Relaxed structures from a DFT study of interstitial H near the interface of SiO2 on the polar faces of GaN

They can include metastable forms and reference structures, such as a clean host or a free molecule. Learned potentials proposed many of the starting structures, and made any amorphous part.

A periodic cell (Ga158H13N150O146Si66, charge +1), relaxed in HSE06:
533
Lattice="11.0371 11.4701 0 -11.9201 11.4701 0 0.483 -0.349 25.1699" pbc="T T T"
N -9.169 8.861 0.433
N 2.308 8.864 0.446
N -3.014 7.223 0.507
N -3.468 18.699 0.505
N -6.88 11.129 0.609
N -2.1 4.197 0.698
N 3.229 5.75 0.712
N 0.12 6.491 0.716
N -6.061 8.023 0.689
N 5.406 8.037 0.684
N 4.607 11.13 0.658
N -2.534 15.673 0.697
N -5.67 16.367 0.742
N 5.806 16.36 0.742
N 2.787 17.216 0.718
N -0.32 17.965 0.721
N -0.764 9.578 0.83
N -3.752 10.371 0.848
N 1.47 11.943 0.839
N -1.207 21.049 0.832
N -1.163 1.202 0.916
N 1.012 3.482 0.855
N 7.724 10.374 0.86
N -10.025 11.944 0.853
N -1.593 12.677 0.902
N -4.717 13.412 0.899
N 6.757 13.407 0.915
N 3.665 14.194 0.948
N 0.574 14.953 0.852
N -7.806 14.204 0.965
Ga -7.401 9.363 1.218
Ga -3.462 5.45 1.267
Ga 1.88 7.067 1.272
Ga -1.221 7.749 1.26
Ga -4.276 8.566 1.328
Ga 7.2 8.561 1.333
Ga 4.067 9.346 1.254
Ga -10.443 10.102 1.321
Ga 1.029 10.099 1.327
Ga -3.905 16.919 1.262
Ga 1.442 18.548 1.268
Ga -1.663 19.22 1.258
Ga -2.495 2.449 1.449
Ga 2.768 4.007 1.435
Ga -0.356 4.75 1.367
Ga 5.001 6.215 1.37
Ga -5.159 11.6 1.39
Ga 6.343 11.605 1.446
Ga -8.196 12.366 1.359
Ga 3.277 12.37 1.393
Ga -2.937 13.919 1.434
Ga 2.325 15.481 1.44
Ga -0.795 16.225 1.367
Ga 4.558 17.69 1.376
Ga 0.57 1.716 1.506
Ga -2.02 10.907 1.495
Ga 9.466 10.903 1.508
Ga 0.132 13.188 1.5
Ga -6.038 14.671 1.524
Ga 5.435 14.67 1.531
N 1.898 7.058 3.248
N -1.227 7.786 3.243
N -7.386 9.328 3.217
N 4.09 9.329 3.233
N 1.458 18.527 3.247
N -1.67 19.257 3.243
N -0.334 4.734 3.32
N -3.421 5.506 3.252
N -6.492 6.266 3.311
N 4.987 6.27 3.308
N -4.288 8.548 3.276
N 7.188 8.549 3.281
N -10.455 10.08 3.28
N 1.024 10.082 3.282
N -5.167 11.602 3.345
N -8.241 12.371 3.334
N 3.239 12.371 3.346
N -0.772 16.204 3.32
N -3.861 16.978 3.25
N 0.583 1.688 3.423
N -2.527 2.449 3.395
N 2.767 3.99 3.366
N -2.059 10.858 3.415
N 9.418 10.856 3.425
N 6.313 11.602 3.377
N 0.147 13.157 3.416
N -2.965 13.92 3.384
N -6.051 14.674 3.435
N 5.424 14.672 3.438
N 2.328 15.457 3.367
Ga 3.217 5.78 3.948
Ga 0.118 6.532 3.906
Ga -2.973 7.272 3.937
Ga -6.064 8.061 3.922
Ga 5.416 8.056 3.932
Ga -9.128 8.826 3.931
Ga 2.344 8.823 3.939
Ga -0.739 9.551 3.948
Ga 2.775 17.253 3.949
Ga -0.321 18.004 3.904
Ga -3.413 18.74 3.938
Ga -1.188 1.181 4.032
Ga 1.001 3.485 3.998
Ga -2.104 4.253 3.968
Ga -5.163 5.01 3.983
Ga -3.842 10.327 3.97
Ga 7.643 10.32 3.988
Ga -6.934 11.089 3.96
Ga 4.543 11.087 3.982
Ga -10.007 11.856 3.967
Ga 1.466 11.856 3.977
Ga -1.631 12.652 4.023
Ga -4.728 13.382 4.007
Ga 6.751 13.389 4.025
Ga -7.835 14.161 4.001
Ga 3.642 14.165 4.016
Ga 0.559 14.955 3.998
Ga -2.545 15.722 3.962
Ga -5.604 16.478 3.977
Ga -1.174 21.019 3.951
N 0.996 3.468 5.926
N -2.109 4.251 5.914
N -5.175 5.007 5.926
N 3.228 5.769 5.891
N 0.126 6.527 5.874
N -2.974 7.281 5.896
N -6.054 8.054 5.892
N 5.425 8.055 5.897
N -9.128 8.832 5.89
N 2.349 8.832 5.894
N -0.732 9.561 5.897
N -3.843 10.327 5.922
N 7.636 10.326 5.935
N -6.933 11.093 5.921
N 4.544 11.094 5.934
N -10.026 11.855 5.917
N 1.453 11.856 5.922
N -4.745 13.391 5.94
N -7.843 14.169 5.948
N 0.556 14.937 5.926
N -2.55 15.721 5.909
N -5.616 16.479 5.922
N 2.786 17.238 5.892
N -0.315 17.997 5.874
N -3.415 18.752 5.897
N -1.172 21.031 5.9
N -1.633 12.639 5.966
N 9.844 12.638 5.974
N 6.731 13.393 5.953
N 3.635 14.169 5.957
Ga -0.332 4.736 6.53
Ga 1.904 7.04 6.504
Ga -1.21 7.794 6.535
Ga -2.065 10.824 6.542
Ga 9.417 10.823 6.55
Ga -2.981 13.928 6.534
Ga 8.499 13.928 6.542
Ga -0.773 16.207 6.528
Ga 1.464 18.513 6.503
Ga -1.65 19.264 6.536
Ga 0.596 1.677 6.566
Ga 2.75 3.999 6.553
Ga -3.427 5.515 6.593
Ga 4.983 6.274 6.571
Ga 7.189 8.549 6.574
Ga -4.291 8.551 6.566
Ga -7.367 9.315 6.57
Ga 4.111 9.312 6.578
Ga 1.013 10.084 6.576
Ga -5.165 11.604 6.563
Ga 6.315 11.604 6.574
Ga -8.269 12.367 6.552
Ga 3.208 12.369 6.563
Ga 0.152 13.149 6.567
Ga -6.062 14.692 6.551
Ga 5.416 14.694 6.563
Ga 2.307 15.471 6.559
Ga -3.867 16.983 6.589
Ga 4.541 17.747 6.571
Ga 0.575 21.555 6.573
N 1.925 7.044 8.429
N 1.485 18.515 8.429
N 0.606 1.668 8.521
N 2.716 4.011 8.491
N -0.341 4.715 8.471
N 4.987 6.271 8.531
N -1.219 7.797 8.486
N -4.283 8.556 8.529
N 7.196 8.556 8.535
N -7.353 9.314 8.543
N 4.125 9.314 8.549
N 1.013 10.091 8.547
N -2.046 10.81 8.489
N 9.434 10.81 8.496
N -5.157 11.608 8.517
N 6.321 11.608 8.526
N -8.279 12.371 8.501
N 3.199 12.372 8.509
N 0.164 13.139 8.52
N -3 13.924 8.459
N 8.478 13.924 8.466
N -6.077 14.699 8.496
N 5.4 14.699 8.506
N 2.275 15.48 8.497
N -0.781 16.185 8.47
N 4.545 17.742 8.532
N -1.659 19.267 8.488
N 0.573 21.561 8.546
N -3.45 5.509 8.554
N -3.89 16.979 8.55
Ga 0.155 6.519 8.998
Ga -1.654 12.643 9.008
Ga 9.826 12.643 9.013
Ga -0.285 17.989 8.998
Ga -2.109 4.221 9.127
Ga 2.33 8.793 9.136
Ga -6.934 11.132 9.117
Ga 4.544 11.132 9.124
Ga -4.758 13.418 9.123
Ga 6.721 13.418 9.132
Ga -7.872 14.198 9.055
Ga 3.606 14.199 9.065
Ga -2.55 15.691 9.124
Ga 1.89 20.265 9.137
Ga 0.975 3.46 9.18
Ga 3.213 5.771 9.172
Ga -2.97 7.283 9.194
Ga -6.019 8.025 9.201
Ga 5.46 8.023 9.203
Ga -0.735 9.543 9.201
Ga -3.807 10.341 9.159
Ga 7.673 10.34 9.166
Ga -10.013 11.864 9.222
Ga 1.462 11.865 9.224
Ga 0.532 14.93 9.184
Ga -5.657 16.454 9.236
Ga 5.819 16.456 9.242
Ga 2.771 17.243 9.175
Ga -3.409 18.751 9.195
Ga -1.173 21.012 9.204
N 0.217 6.519 10.862
N -1.69 12.653 10.883
N 9.79 12.653 10.888
N -7.936 14.228 10.937
N 3.542 14.227 10.949
N -0.223 17.989 10.863
N -2.127 4.204 11.064
N 3.224 5.765 11.094
N 2.37 8.798 11.082
N -3.741 10.368 11.105
N 7.738 10.368 11.113
N 4.53 11.148 11.104
N -6.948 11.15 11.097
N -4.799 13.426 11.069
N 6.678 13.424 11.079
N -2.567 15.675 11.06
N 2.782 17.234 11.097
N 1.93 20.27 11.084
N 0.894 3.43 11.2
N -2.974 7.269 11.171
N 5.482 8.049 11.22
N -5.998 8.05 11.22
N -0.693 9.485 11.238
N 0.452 14.898 11.204
N -5.707 16.425 11.248
N -3.413 18.738 11.172
N -1.132 20.954 11.24
N -9.993 11.874 11.28
N 1.483 11.874 11.278
N 5.769 16.425 11.255
Ga -7.353 9.341 11.46
Ga 4.125 9.337 11.459
Ga -0.38 4.842 11.599
Ga -0.821 16.312 11.599
Ga 0.434 1.574 11.686
Ga -1.136 7.595 11.659
Ga -1.944 10.907 11.667
Ga 9.537 10.906 11.671
Ga -5.125 11.63 11.686
Ga 6.353 11.628 11.695
Ga -8.175 12.517 11.725
Ga 3.3 12.514 11.729
Ga -0.012 13.043 11.691
Ga -3.002 13.884 11.652
Ga 8.477 13.883 11.658
Ga -6.205 14.587 11.713
Ga 5.273 14.587 11.723
Ga -1.575 19.065 11.662
Ga 2.713 3.997 11.779
Ga -3.464 5.448 11.765
Ga 1.89 6.998 11.773
Ga 2.27 15.469 11.786
Ga -3.903 16.917 11.765
Ga 1.449 18.469 11.776
Ga -4.212 8.621 11.876
Ga 7.268 8.618 11.876
Ga 1.089 10.03 11.905
Ga 0.651 21.5 11.915
Ga 4.909 6.265 11.953
Ga 4.465 17.739 11.959
O -0.859 6.038 13.051
O -1.297 17.509 13.052
O -0.971 11.798 13.171
O 10.503 11.79 13.177
O -7.052 13.523 13.197
O 4.425 13.513 13.211
H 2.722 3.93 13.308
H 1.67 6.935 13.286
H 2.28 15.403 13.317
H 1.233 18.403 13.29
O -5.282 11.318 13.427
O 6.192 11.307 13.436
O -2.976 13.468 13.415
O 8.496 13.458 13.419
O -3.3 5.299 13.554
O 1.47 9.756 13.649
O -3.736 16.768 13.555
O 7.4 8.947 13.667
O -4.084 8.954 13.665
O -10.011 9.749 13.658
O 4.777 6.385 13.779
O 4.323 17.862 13.785
Si -1.882 5.574 14.239
Si -2.102 12.401 14.238
Si 9.375 12.395 14.243
Si -2.319 17.045 14.241
Si -4.415 10.37 14.386
Si 7.067 10.36 14.388
O -2.991 11.131 14.732
O 8.483 11.127 14.743
Si -6.978 13.886 14.802
Si 4.497 13.875 14.817
O 3.135 8.058 14.933
Si 2.361 9.472 14.94
O -5.874 15.092 14.881
O 5.6 15.079 14.9
O -1.346 4.251 14.97
Si -9.117 9.481 14.954
O -7.943 10.611 14.964
O 3.525 10.612 14.98
O -1.779 15.724 14.973
O 2.675 19.524 14.96
Si 3.916 6.656 15.116
Si 3.472 18.131 15.13
O 2.805 5.469 15.309
O -1.877 6.821 15.272
O -8.425 14.375 15.328
O 3.05 14.361 15.345
O 2.375 16.931 15.338
O -2.314 18.292 15.275
O -0.906 1.676 15.456
O -1.342 13.148 15.453
O 0.969 3.49 15.681
O -5.383 10.245 15.693
O 6.095 10.227 15.696
O -6.519 12.655 15.727
O 0.529 14.961 15.704
O 4.953 12.642 15.753
Si -0.596 3.197 15.929
Si 2.478 4.012 15.923
Si -1.04 14.667 15.937
Si 2.04 15.474 15.944
O -4.121 5.814 16.038
Si 4.73 11.05 15.966
Si -6.753 11.067 15.969
O -4.56 17.29 16.036
Si -5.153 15.764 16.168
Si 6.322 15.761 16.181
O 1.489 9.558 16.285
O 1.051 21.058 16.299
Si -2.978 6.924 16.435
Si -3.415 18.396 16.439
O -6.694 6.762 16.538
O 4.772 6.757 16.532
O -3.325 8.496 16.664
O 8.166 8.501 16.667
O -4.028 14.748 16.71
O 7.45 14.747 16.721
O -1.026 9.857 16.846
O -1.458 21.343 16.866
O -6.303 15.892 17.307
O 5.177 15.896 17.323
O -1.135 3.334 17.47
O 2.605 4.115 17.509
Si -2.502 9.634 17.485
Si 0.445 9.573 17.482
Si 8.987 9.638 17.492
O 4.254 10.746 17.499
O -7.247 10.793 17.484
O -1.585 14.796 17.474
O 2.177 15.558 17.533
Si 0.019 21.069 17.509
O -3.411 10.955 17.685
O 8.056 10.952 17.69
Si 5.263 5.913 17.849
O -2.373 6.45 17.858
Si 4.827 17.393 17.858
O -2.818 17.922 17.864
Si -2.659 3.194 18.052
Si -3.113 14.655 18.05
O 0.491 8.15 18.276
O 0.064 19.646 18.304
O -10.61 10.801 18.532
O 0.872 10.772 18.509
O -4.879 6.411 18.698
O 6.591 6.413 18.684
O -3.363 13.271 18.828
O 8.13 13.279 18.832
Si 2.74 4.854 18.915
O 4.059 5.801 18.916
Si 2.293 16.345 18.918
O 3.614 17.284 18.917
O -2.133 9.188 19.004
O 9.344 9.197 19.014
Si -7.068 11.286 19.013
Si 4.421 11.342 18.977
Si -3.946 11.777 18.991
Si 7.554 11.787 18.994
O -3.117 4.35 19.1
Si -3.342 5.957 19.06
O -3.571 15.816 19.093
Si -3.796 17.423 19.057
O 1.463 5.806 19.211
O -5.532 11.751 19.151
O 5.953 11.782 19.18
O 3.513 12.67 19.164
O 1.001 17.273 19.194
O -7.963 12.616 19.265
Si 0.981 7.302 19.565
Si 0.531 18.772 19.588
O 2.878 3.641 19.951
O -7.481 10.048 20.003
Si 0.691 11.332 20.018
O 2.452 15.14 19.98
Si -10.754 11.323 20.064
O 2.28 8.09 20.157
O 4.03 10.214 20.155
O 1.178 12.864 20.219
Si 2.644 13.569 20.205
O 1.814 19.5 20.239
O 1.63 1.385 20.302
Si -2.087 10.101 20.345
O -3.376 11.06 20.336
O 8.114 11.071 20.342
Si -8.813 13.555 20.282
O -2.858 6.614 20.446
Si 9.407 10.103 20.359
O -0.839 11.125 20.446
O -3.333 18.082 20.449
O 10.663 11.104 20.486
O -0.707 18.61 20.644
O -0.228 7.163 20.652
Si -8.63 9.365 20.934
Si 2.798 9.395 20.928
O -9.835 10.435 21.045
O 1.606 10.468 21.033
Si -1.702 7.37 21.288
Si -2.171 18.835 21.286
O -2 8.955 21.465
O -2.47 20.419 21.472
H 4.789 10.959 21.582
O 3.516 13.536 21.579
O -7.964 13.651 21.652
O -6.56 11.518 22.345
O 5.109 11.53 22.312
O 3.218 8.979 22.442
O -8.244 8.925 22.459
O -1.815 6.77 22.816
Si -7.092 12.952 22.797
Si 4.385 12.977 22.772
O -2.287 18.248 22.817
O -5.752 8.962 23.42
O 5.665 8.994 23.408
O 4.953 4.543 23.483
O -0.426 4.596 23.537
O 1.168 7.614 23.497
O 5.597 13.685 23.527
O 4.463 15.889 23.521
O -0.862 16.096 23.535
O 0.687 19.125 23.52
O -1.69 2.225 23.626
O -3.118 4.386 23.616
O 2.343 5.025 23.566
O 6.956 6.599 23.645
O -5.897 13.737 23.566
O -2.098 13.724 23.608
O -3.552 15.896 23.639
O 1.897 16.515 23.566
O 1.129 1.194 23.748
O -4.485 6.568 23.66
O 0.724 12.653 23.733
O 4.244 6.951 23.805
O -3.155 8.656 23.829
Si 2.307 8.681 23.791
O 8.278 8.66 23.838
Ga -5.869 10.705 23.784
O -1.56 10.673 23.835
O 9.916 10.657 23.839
O -4.126 11.235 23.816
O 7.357 11.238 23.823
O 3.871 18.355 23.789
Si 1.85 20.181 23.779
Ga 0.777 5.876 23.931
Si -2.936 7.076 23.94
O -9.824 10.21 23.877
O 1.623 10.167 23.887
Ga 5.647 10.686 23.946
O 3.326 12.338 23.858
O -8.218 12.514 23.947
Ga 0.335 17.378 23.932
Si -3.408 18.543 23.939
Si -1.686 3.764 24.045
Si -2.119 15.26 24.043
Ga -5.311 15.484 23.96
Ga 6.169 15.497 23.971
Ga -0.609 0.898 24.114
Si 3.784 5.4 24.087
Si -5.726 7.562 24.091
Si 5.717 7.581 24.089
Ga -1.039 12.38 24.101
Si 3.345 16.848 24.097
Si -3.024 10.187 24.252
Si 8.46 10.181 24.268
Si 1.881 11.708 24.258
Si -9.597 11.756 24.266
H 1.505 3.072 25.003
H -0.336 9.354 24.986
H -4.265 13.024 25.045
H 1.064 14.555 25
H -0.777 20.822 24.987
H 7.231 13.01 25.062
H -7.242 13.866 25.121
H 4.233 13.869 25.107
